Computed properties of La2NiCd4Ge2 (I4/mmm)

This crystal was built from La2NiAl4Ge2 (I4/mmm; itself a constructed crystal) by replacing Al by Cd.

Method
Structure relaxed by r2SCAN in the program VASP. Relaxed separately: PBEsol (VASP), the machine-learned potential MACE-MPA-0 and vdW-DF2 (VASP).

Computing times, on virtual CPUs of a shared Intel Xeon server
Method | k-points | One run
r2SCAN (VASP) | 7×7×7 | 3.4 min on 16 CPUs
PBEsol (VASP) | 7×7×7 | 2.5 min on 6 CPUs
vdW-DF2 (VASP) | 7×7×7 | 4.1 min on 6 CPUs
MACE-MPA-0 | n/a | under 1 s on 1 CPU
One run is the wall time to compute the 9-atom cell from scratch, at fixed geometry with those k-points, plus any analysis of its bands, orbitals and charges, which differs between methods.

The properties listed below are for a state with no moment on Ni. vdW-DF2 is the second nonlocal van der Waals functional, made for molecules. The density of states is a broadened average over interpolated bands, and can be 20% or more from the value at the Fermi level itself.

Structure
Tetragonal, I4/mmm (No. 139), with a = 4.400 Å, c = 21.733 Å
Cd 8g (0, 1/2, 0.0681)
Ni 2a (0, 0, 0)
Ge 4e (0, 0, 0.3348)
La 4e (0, 0, 0.1875)

Properties
Formation energy (eV/atom): r2SCAN gives −0.447, PBEsol gives −0.404, MACE-MPA-0 gives −0.376, vdW-DF2 gives −0.376
Volume per atom (Å³): r2SCAN gives 23.38, PBEsol gives 22.51, MACE-MPA-0 gives 24.17, vdW-DF2 gives 26.50
Bulk modulus (GPa): MACE-MPA-0 gives 51
Density of states at E_F (states/eV per atom): r2SCAN gives 0.45, PBEsol gives 0.49, vdW-DF2 gives 0.43

It has no band gap in r2SCAN.

Stability
At 0 K, MACE-MPA-0 finds a vibration that is very soft or unstable.